Relaxed structures from a DFT study of SiHN(C(CH3)(NCH(CH3)2))(CH(CH3)2) adsorbed on Ni/Si-terminated NiSi(111)

They can include metastable forms and reference structures, such as a clean host or a free molecule. Learned potentials proposed many of the starting structures, and made any amorphous part.

A slab (C8H18N2Ni56Si65), relaxed in rev-vdW-DF2 with the first 68 atoms held:
149
Lattice="12.7812 0 0 -2.3901 12.0786 0 0 0 27.5" pbc="T T F"
Si 12.391 1.375 6
Si 5.402 4.395 6
Si 11.195 7.415 6
Si 4.207 10.434 6
Ni 7.761 0.351 6.214
Ni 0.773 3.371 6.214
Ni 6.566 6.391 6.214
Ni -0.422 9.41 6.214
Si 2.795 2.331 6.349
Si 8.588 5.351 6.349
Si 1.6 8.37 6.349
Si 7.393 11.39 6.349
Si 8.068 2.721 6.425
Si 1.08 5.741 6.425
Si 6.873 8.76 6.425
Si -0.115 11.78 6.425
Ni 10.09 1.681 6.56
Ni 3.102 4.701 6.56
Ni 8.895 7.721 6.56
Ni 1.907 10.74 6.56
Si 5.46 0.657 6.774
Si 11.253 3.677 6.774
Si 4.265 6.697 6.774
Si 10.058 9.716 6.774
Ni 4.741 2.824 7.511
Ni 10.534 5.844 7.511
Ni 3.546 8.863 7.511
Ni 9.339 11.883 7.511
Ni 1.213 1.257 7.78
Ni 7.007 4.277 7.78
Ni 0.018 7.296 7.78
Ni 5.811 10.316 7.78
Si 7.483 0.404 8.517
Si 0.494 3.424 8.517
Si 6.288 6.443 8.517
Si -0.701 9.463 8.517
Ni 8.646 2.4 8.731
Ni 1.658 5.42 8.731
Ni 7.451 8.439 8.731
Ni 0.463 11.459 8.731
Si 10.668 1.36 8.866
Si 3.16 1.75 8.942
Si 3.68 4.379 8.866
Si 8.953 4.77 8.942
Si 9.473 7.399 8.866
Si 1.965 7.789 8.942
Si 2.485 10.419 8.866
Si 7.758 10.809 8.942
Ni 5.182 0.71 9.077
Ni 10.975 3.73 9.077
Ni 3.987 6.749 9.077
Ni 9.78 9.769 9.077
Si 6.345 2.706 9.291
Si -0.643 5.725 9.291
Si 5.15 8.745 9.291
Si -1.838 11.765 9.291
Ni -0.167 1.853 10.028
Ni 5.627 4.873 10.028
Ni -1.362 7.892 10.028
Ni 4.432 10.912 10.028
Ni 9.087 0.286 10.296
Ni 2.099 3.305 10.296
Ni 7.892 6.325 10.296
Ni 0.903 9.345 10.296
Si 8.368 2.453 11.033
Si 1.38 5.472 11.033
Si 7.173 8.492 11.033
Si 0.185 11.512 11.033
Ni 9.52 4.444 11.227
Ni 2.534 7.449 11.219
Ni 8.32 10.488 11.232
Ni 3.735 1.455 11.338
Si 5.752 0.363 11.38
Si 11.547 3.384 11.436
Si 4.547 6.4 11.419
Si 10.337 9.43 11.418
Si 2.863 9.799 11.44
Si 11.011 0.785 11.47
Si 4.04 3.819 11.459
Si 9.818 6.818 11.485
Ni 6.058 2.749 11.564
Ni -0.942 5.755 11.565
Ni 4.865 8.772 11.577
Ni -2.123 11.827 11.604
Si 1.45 1.722 11.77
Si 7.232 4.753 11.796
Si 0.24 7.758 11.789
Si 6.033 10.784 11.791
Ni 6.495 6.937 12.542
Ni 7.669 0.895 12.552
Ni 0.705 3.898 12.636
Ni -0.521 9.957 12.556
Ni 1.741 11.319 12.708
Ni 9.902 2.333 12.834
Ni 2.958 5.316 12.879
Ni 8.734 8.383 12.855
Si 9.234 4.422 13.619
Si 2.201 7.398 13.599
Si 7.941 10.415 13.625
Ni 11.388 0.436 13.696
Ni 4.569 3.515 13.706
Ni 10.31 6.523 13.717
Ni 3.295 9.51 13.699
Si 4.176 1.319 13.823
Ni 0.832 1.557 13.904
Si 6.614 2.464 13.894
Si -0.537 5.405 13.9
Si 3.707 11.837 13.945
Ni 6.87 4.712 14.005
Si 4.903 5.886 13.994
Ni -0.148 7.682 13.986
Si 5.233 8.382 13.952
Si 10.686 8.872 14.036
Ni 5.628 10.652 13.989
Si -1.908 11.337 13.961
Si 11.782 2.864 14.052
Si 1.086 9.6 14.217
Si 9.218 0.526 14.287
Si 2.343 3.315 14.259
Si 8.098 6.607 14.268
Si 2.424 0.563 15.151
H 1.752 5.448 15.463
H 0.427 11.19 15.534
N 2.231 3.58 16.126
C 1.929 5.016 16.462
H 4.068 5.429 16.706
H 3.022 6.865 16.671
N 2.408 1.323 16.828
H -0.181 4.583 16.793
C 3.099 5.829 17.039
C 2.353 2.648 17.086
H 0.306 6.257 17.126
H -0.786 10.613 17.102
C 0.617 5.206 17.226
H 1.805 11.25 17.181
H -1.946 11.796 17.758
C -0.952 11.347 17.902
C 2.522 0.35 17.965
H 4.685 0.59 18.137
H 3.102 5.882 18.138
C 1.551 11.861 18.059
H 0.697 4.98 18.298
C 2.484 3.087 18.525
H 2.604 4.162 18.605
H 2.325 0.903 18.887
H -0.957 10.8 18.857
H 3.372 2.622 18.977
H 1.637 11.223 18.951
H 1.605 2.794 19.118

A slab (C8H18N2Ni56Si65), relaxed in rev-vdW-DF2 with the first 68 atoms held:
149
Lattice="12.7812 0 0 -2.3901 12.0786 0 0 0 27.5" pbc="T T F"
Si 12.391 1.375 6
Si 5.402 4.395 6
Si 11.195 7.415 6
Si 4.207 10.434 6
Ni 7.761 0.351 6.214
Ni 0.773 3.371 6.214
Ni 6.566 6.391 6.214
Ni -0.422 9.41 6.214
Si 2.795 2.331 6.349
Si 8.588 5.351 6.349
Si 1.6 8.37 6.349
Si 7.393 11.39 6.349
Si 8.068 2.721 6.425
Si 1.08 5.741 6.425
Si 6.873 8.76 6.425
Si -0.115 11.78 6.425
Ni 10.09 1.681 6.56
Ni 3.102 4.701 6.56
Ni 8.895 7.721 6.56
Ni 1.907 10.74 6.56
Si 5.46 0.657 6.774
Si 11.253 3.677 6.774
Si 4.265 6.697 6.774
Si 10.058 9.716 6.774
Ni 4.741 2.824 7.511
Ni 10.534 5.844 7.511
Ni 3.546 8.863 7.511
Ni 9.339 11.883 7.511
Ni 1.213 1.257 7.78
Ni 7.007 4.277 7.78
Ni 0.018 7.296 7.78
Ni 5.811 10.316 7.78
Si 7.483 0.404 8.517
Si 0.494 3.424 8.517
Si 6.288 6.443 8.517
Si -0.701 9.463 8.517
Ni 8.646 2.4 8.731
Ni 1.658 5.42 8.731
Ni 7.451 8.439 8.731
Ni 0.463 11.459 8.731
Si 10.668 1.36 8.866
Si 3.16 1.75 8.942
Si 3.68 4.379 8.866
Si 8.953 4.77 8.942
Si 9.473 7.399 8.866
Si 1.965 7.789 8.942
Si 2.485 10.419 8.866
Si 7.758 10.809 8.942
Ni 5.182 0.71 9.077
Ni 10.975 3.73 9.077
Ni 3.987 6.749 9.077
Ni 9.78 9.769 9.077
Si 6.345 2.706 9.291
Si -0.643 5.725 9.291
Si 5.15 8.745 9.291
Si -1.838 11.765 9.291
Ni -0.167 1.853 10.028
Ni 5.627 4.873 10.028
Ni -1.362 7.892 10.028
Ni 4.432 10.912 10.028
Ni 9.087 0.286 10.296
Ni 2.099 3.305 10.296
Ni 7.892 6.325 10.296
Ni 0.903 9.345 10.296
Si 8.368 2.453 11.033
Si 1.38 5.472 11.033
Si 7.173 8.492 11.033
Si 0.185 11.512 11.033
Ni 3.73 1.408 11.215
Ni 9.519 4.449 11.229
Ni 8.324 10.485 11.227
Ni 2.534 7.487 11.323
Si 5.745 0.363 11.42
Si 11.538 3.394 11.42
Si 4.057 3.756 11.444
Si 4.556 6.401 11.38
Si 10.356 9.426 11.432
Si 11.012 0.782 11.486
Si 9.815 6.827 11.467
Si 2.841 9.86 11.456
Ni 6.062 2.734 11.576
Ni -0.93 5.789 11.596
Ni 4.861 8.79 11.563
Ni -2.137 11.8 11.565
Si 1.434 1.726 11.786
Si 7.234 4.742 11.79
Si 0.245 7.771 11.806
Si 6.035 10.792 11.799
Ni 7.69 0.897 12.54
Ni 6.484 6.93 12.537
Ni 0.675 3.933 12.578
Ni -0.492 9.944 12.646
Ni 2.933 5.263 12.726
Ni 8.711 8.378 12.83
Ni 9.927 2.348 12.853
Ni 1.766 11.373 12.874
Si 3.396 1.356 13.599
Si 9.154 4.389 13.626
Si 8.042 10.465 13.619
Ni 11.49 0.498 13.722
Ni 4.498 3.469 13.701
Ni 10.208 6.495 13.693
Si 2.979 7.379 13.73
Ni 3.386 9.578 13.696
Si 4.913 5.808 13.944
Si 5.405 8.482 13.894
Si -1.768 11.446 13.894
Ni 1.033 1.639 13.973
Si 6.437 2.343 13.951
Si 11.872 2.847 14.039
Ni 6.834 4.616 13.988
Si -0.7 5.329 13.951
Ni -0.326 7.631 13.992
Si 10.591 8.903 14.045
Ni 5.68 10.74 14.008
Si 3.715 11.932 14.021
Si 2.29 3.528 14.232
Si 9.281 0.568 14.27
Si 8.028 6.573 14.278
Si 1.158 9.463 14.272
Si 1.324 6.784 15.231
H 0.13 11.505 15.512
H 1.492 5.38 15.803
N 1.079 9.804 16.119
C 0.43 11.101 16.494
H 4.743 0.059 16.61
H 3.241 6.148 16.724
N 1.909 7.706 16.723
H -1.5 10.145 16.815
H 3.312 1.081 16.856
H 4.513 8.327 16.968
C 1.605 8.977 17.037
C 3.747 0.094 17.079
C -0.871 10.918 17.28
H -1.43 11.866 17.258
C 2.939 6.903 17.47
C 4.227 7.663 17.799
H 5.038 6.931 17.927
H 3.866 0.024 18.169
H 1.469 5.545 18.316
H -0.715 10.65 18.335
C 1.891 9.486 18.423
H 2.774 10.142 18.413
C 2.352 6.115 18.641
H 4.169 8.255 18.721
H 1.049 10.074 18.796
H 3.103 5.4 19.008
H 2.066 8.667 19.12
H 2.057 6.753 19.487

A slab (C8H18N2Ni56Si65), relaxed in rev-vdW-DF2 with the first 68 atoms held:
149
Lattice="12.7812 0 0 -2.3901 12.0786 0 0 0 27.5" pbc="T T F"
Si 12.391 1.375 6
Si 5.402 4.395 6
Si 11.195 7.415 6
Si 4.207 10.434 6
Ni 7.761 0.351 6.214
Ni 0.773 3.371 6.214
Ni 6.566 6.391 6.214
Ni -0.422 9.41 6.214
Si 2.795 2.331 6.349
Si 8.588 5.351 6.349
Si 1.6 8.37 6.349
Si 7.393 11.39 6.349
Si 8.068 2.721 6.425
Si 1.08 5.741 6.425
Si 6.873 8.76 6.425
Si -0.115 11.78 6.425
Ni 10.09 1.681 6.56
Ni 3.102 4.701 6.56
Ni 8.895 7.721 6.56
Ni 1.907 10.74 6.56
Si 5.46 0.657 6.774
Si 11.253 3.677 6.774
Si 4.265 6.697 6.774
Si 10.058 9.716 6.774
Ni 4.741 2.824 7.511
Ni 10.534 5.844 7.511
Ni 3.546 8.863 7.511
Ni 9.339 11.883 7.511
Ni 1.213 1.257 7.78
Ni 7.007 4.277 7.78
Ni 0.018 7.296 7.78
Ni 5.811 10.316 7.78
Si 7.483 0.404 8.517
Si 0.494 3.424 8.517
Si 6.288 6.443 8.517
Si -0.701 9.463 8.517
Ni 8.646 2.4 8.731
Ni 1.658 5.42 8.731
Ni 7.451 8.439 8.731
Ni 0.463 11.459 8.731
Si 10.668 1.36 8.866
Si 3.16 1.75 8.942
Si 3.68 4.379 8.866
Si 8.953 4.77 8.942
Si 9.473 7.399 8.866
Si 1.965 7.789 8.942
Si 2.485 10.419 8.866
Si 7.758 10.809 8.942
Ni 5.182 0.71 9.077
Ni 10.975 3.73 9.077
Ni 3.987 6.749 9.077
Ni 9.78 9.769 9.077
Si 6.345 2.706 9.291
Si -0.643 5.725 9.291
Si 5.15 8.745 9.291
Si -1.838 11.765 9.291
Ni -0.167 1.853 10.028
Ni 5.627 4.873 10.028
Ni -1.362 7.892 10.028
Ni 4.432 10.912 10.028
Ni 9.087 0.286 10.296
Ni 2.099 3.305 10.296
Ni 7.892 6.325 10.296
Ni 0.903 9.345 10.296
Si 8.368 2.453 11.033
Si 1.38 5.472 11.033
Si 7.173 8.492 11.033
Si 0.185 11.512 11.033
Ni 3.728 1.419 11.206
Ni 9.525 4.431 11.226
Ni 2.528 7.493 11.246
Ni 8.332 10.486 11.233
Si 5.748 0.377 11.418
Si 11.54 3.376 11.406
Si 4.549 6.422 11.406
Si 10.338 9.415 11.405
Si 11.037 0.761 11.467
Si 4.021 3.801 11.488
Si 9.83 6.795 11.468
Si 2.834 9.861 11.475
Ni 6.047 2.752 11.571
Ni -0.934 5.746 11.573
Ni 4.856 8.797 11.58
Ni -2.095 11.797 11.623
Si 1.435 1.732 11.829
Si 7.234 4.745 11.793
Si 0.246 7.748 11.754
Si 6.038 10.792 11.791
Ni 7.699 0.893 12.543
Ni 0.698 3.911 12.539
Ni 6.487 6.929 12.534
Ni -0.515 9.938 12.58
Ni 2.956 5.404 12.843
Ni 8.71 8.329 12.812
Ni 9.953 2.312 12.853
Ni 1.749 11.439 12.864
Si 3.462 1.457 13.583
Si 9.192 4.363 13.625
Si 2.187 7.466 13.628
Si 8.024 10.412 13.615
Ni 11.522 0.448 13.689
Ni 4.53 3.538 13.72
Ni 10.3 6.459 13.702
Ni 3.304 9.548 13.698
Si 6.459 2.368 13.924
Si -0.528 5.367 13.936
Ni -0.154 7.647 13.926
Si 5.225 8.391 13.941
Si 11.883 2.857 14.017
Ni 6.846 4.645 13.988
Si 4.916 5.895 14.028
Si 10.638 8.768 13.98
Ni 5.66 10.671 13.989
Si -1.883 11.168 14.043
Si 3.725 11.918 14.02
Ni 1.111 1.793 14.092
Si 8.086 6.551 14.245
Si 9.298 0.51 14.255
Si 2.318 3.677 14.26
Si 1.066 9.703 14.256
Si 1.412 0.342 15.765
H -0.026 8.061 16.049
N 0.815 9.928 16.037
H 4.085 2.699 16.352
H 2.473 7.761 16.533
H 5.333 1.49 16.683
N 2.993 0.069 16.769
C 0.503 8.676 16.813
C 1.261 10.999 16.782
H 0.459 0.361 16.92
C 4.504 2.053 17.137
H 3.108 10.02 17.197
C 1.683 7.828 17.297
H 1.762 2.54 17.436
H 1.319 6.806 17.488
H -1.389 9.492 17.503
C 2.49 10.81 17.636
C 3.43 1.148 17.73
H 3.092 11.723 17.687
H 4.915 2.701 17.925
C -0.511 8.971 17.913
C 2.252 1.976 18.243
H 2.125 8.203 18.231
H -0.848 8.028 18.367
H 3.844 0.617 18.6
H -0.08 9.591 18.717
H 2.228 10.52 18.668
H 1.499 1.358 18.75
H 2.648 2.703 18.967

A slab (C8H18N2Ni56Si65), relaxed in rev-vdW-DF2 with the first 68 atoms held:
149
Lattice="12.7812 0 0 -2.3901 12.0786 0 0 0 27.5" pbc="T T F"
Si 12.391 1.375 6
Si 5.402 4.395 6
Si 11.195 7.415 6
Si 4.207 10.434 6
Ni 7.761 0.351 6.214
Ni 0.773 3.371 6.214
Ni 6.566 6.391 6.214
Ni -0.422 9.41 6.214
Si 2.795 2.331 6.349
Si 8.588 5.351 6.349
Si 1.6 8.37 6.349
Si 7.393 11.39 6.349
Si 8.068 2.721 6.425
Si 1.08 5.741 6.425
Si 6.873 8.76 6.425
Si -0.115 11.78 6.425
Ni 10.09 1.681 6.56
Ni 3.102 4.701 6.56
Ni 8.895 7.721 6.56
Ni 1.907 10.74 6.56
Si 5.46 0.657 6.774
Si 11.253 3.677 6.774
Si 4.265 6.697 6.774
Si 10.058 9.716 6.774
Ni 4.741 2.824 7.511
Ni 10.534 5.844 7.511
Ni 3.546 8.863 7.511
Ni 9.339 11.883 7.511
Ni 1.213 1.257 7.78
Ni 7.007 4.277 7.78
Ni 0.018 7.296 7.78
Ni 5.811 10.316 7.78
Si 7.483 0.404 8.517
Si 0.494 3.424 8.517
Si 6.288 6.443 8.517
Si -0.701 9.463 8.517
Ni 8.646 2.4 8.731
Ni 1.658 5.42 8.731
Ni 7.451 8.439 8.731
Ni 0.463 11.459 8.731
Si 10.668 1.36 8.866
Si 3.16 1.75 8.942
Si 3.68 4.379 8.866
Si 8.953 4.77 8.942
Si 9.473 7.399 8.866
Si 1.965 7.789 8.942
Si 2.485 10.419 8.866
Si 7.758 10.809 8.942
Ni 5.182 0.71 9.077
Ni 10.975 3.73 9.077
Ni 3.987 6.749 9.077
Ni 9.78 9.769 9.077
Si 6.345 2.706 9.291
Si -0.643 5.725 9.291
Si 5.15 8.745 9.291
Si -1.838 11.765 9.291
Ni -0.167 1.853 10.028
Ni 5.627 4.873 10.028
Ni -1.362 7.892 10.028
Ni 4.432 10.912 10.028
Ni 9.087 0.286 10.296
Ni 2.099 3.305 10.296
Ni 7.892 6.325 10.296
Ni 0.903 9.345 10.296
Si 8.368 2.453 11.033
Si 1.38 5.472 11.033
Si 7.173 8.492 11.033
Si 0.185 11.512 11.033
Ni 3.753 1.425 11.243
Ni 9.51 4.447 11.213
Ni 8.309 10.482 11.227
Si 5.762 0.366 11.42
Si 11.493 3.379 11.395
Si 4.543 6.401 11.389
Ni 2.525 7.492 11.409
Si 10.305 9.405 11.411
Si 2.859 9.853 11.435
Si 11.002 0.771 11.499
Si 4.059 3.771 11.452
Si 9.817 6.807 11.472
Ni 6.057 2.74 11.596
Ni -0.941 5.754 11.567
Ni 4.866 8.773 11.565
Ni -2.137 11.793 11.579
Si 1.476 1.685 11.713
Si 7.241 4.741 11.785
Si 0.232 7.739 11.811
Si 6.026 10.796 11.8
Ni 0.628 3.893 12.511
Ni -0.526 9.905 12.505
Ni 7.689 0.905 12.556
Ni 6.486 6.919 12.558
Ni 2.901 5.252 12.758
Ni 1.77 11.365 12.841
Ni 9.975 2.336 12.928
Ni 8.726 8.337 12.853
Si 9.169 4.36 13.604
Si 8.004 10.41 13.631
Ni 11.483 0.416 13.74
Si 3.379 1.326 13.653
Ni 4.401 3.429 13.736
Ni 10.289 6.418 13.687
Ni 3.387 9.531 13.675
Ni 1.061 1.4 13.841
Si 4.89 5.75 13.889
Si 2.972 7.315 13.947
Si 5.409 8.469 13.894
Si 1.168 9.375 13.947
Si -1.837 11.258 13.946
Si 6.372 2.33 13.971
Si 12.006 2.699 13.985
Ni 6.823 4.587 13.974
Si -0.48 5.384 13.977
Ni -0.288 7.627 14.042
Ni 5.655 10.725 14.004
Si 3.7 11.911 14.04
Si 10.612 8.829 14.084
Si 2.108 3.512 14.21
Si 9.278 0.532 14.268
Si 8.08 6.513 14.267
N -0.429 4.058 15.399
Si 1.302 6.773 15.503
H 10.353 4.316 15.748
C 1.054 3.956 15.885
C 11.222 4.161 16.415
N 1.489 5.246 16.404
H 4.232 5.771 16.433
H 0.653 1.925 16.487
H 11.024 1.977 16.556
H 11.406 6.311 16.749
H 1.313 7.739 16.653
H 2.263 2.473 16.931
C 1.213 2.792 16.866
C 10.932 2.873 17.188
C 11.274 5.381 17.323
C 3.697 6.098 17.338
H 3.484 7.174 17.252
H 9.889 2.918 17.539
C 2.437 5.258 17.568
H 2.795 4.228 17.696
H 10.309 5.452 17.849
H 0.858 3.036 17.878
H 11.574 2.748 18.069
H -0.713 5.312 18.072
H 4.38 5.961 18.191
H 1.3 6.677 18.774
C 1.752 5.68 18.873
H 0.967 4.97 19.17
H 2.491 5.718 19.688
